FrLiHgTeSe (C2221)

FrLiHgTeSe was derived from FrLiHgSe2 (I-4m2; itself a constructed crystal) by replacing 50% of the Se by Te in an ordered pattern.

Method
r2SCAN: meta-GGA DFT (our DFT code), gave the structure
HSE06: hybrid DFT (our DFT code), at the r2SCAN geometry
PBEsol: plane-wave DFT (our DFT code), relaxed for itself

Computing times, on virtual CPUs of a shared AMD EPYC server
Method | k-points | One run
r2SCAN (our DFT code) | 4×4×4 | 1.7 min on 1 CPU
PBEsol (our DFT code) | 4×4×4 | 58 s on 1 CPU
r2SCAN+D3(BJ) (our DFT code) | 4×4×4 | 57 s on 1 CPU
mBEEF (VASP) | 4×4×4 | not given
HSE06 (our DFT code) | 2×2×2 | 69 s on 1 CPU
DD-r2SCANH (VASP) | 2×2×2 | not given
One run is the wall time to compute the 10-atom cell from scratch, at fixed geometry with those k-points, plus any analysis of its bands, orbitals and charges, which differs between methods. One run of DD-r2SCANH (VASP) leaves out the run for its permittivity.

Spin-orbit coupling is left out of the properties listed below, though the crystal holds Hg and Te.

Structure
data_FrLiHgTeSe
_symmetry_space_group_name_H-M 'C2221'
_symmetry_Int_Tables_number 20
_cell_length_a 6.49
_cell_length_b 15.574
_cell_length_c 6.457
_cell_angle_alpha 90
_cell_angle_beta 90
_cell_angle_gamma 90
loop_
_atom_site_label
_atom_site_fract_x
_atom_site_fract_y
_atom_site_fract_z
Li1 0.7717 0 0
Te1 0 0.3923 0.25
Se1 0 0.0973 0.25
Hg1 0.2455 0 0
Fr1 0 0.7493 0.25

Stability
At 0 K, r2SCAN finds a vibration that is very soft or unstable, though PBEsol finds no imaginary vibration at the zone centre. Its r2SCAN energy of mixing from FrLiHgSe2 and FrLiHgTe2 in the I-4m2 structure is +9 meV/atom.

Properties
Property | r2SCAN | HSE06 | PBEsol
Band gap (eV) | 1.12 | 1.50 | 0.72
Formation energy (eV/atom) | −0.961 | n/a | −0.819
Volume per atom (Å³) | 32.63 | n/a | 30.88
Bulk modulus (GPa) | n/a | n/a | 22
Harmonic-mean electron mass (m_e) | 0.147 | n/a | 0.099

In r2SCAN the gap is direct in this ordered cell; the valence edge is mainly Te p and Se p. The hybrid DD-r2SCANH in the program VASP disagrees on the band gap, giving 1.89 eV.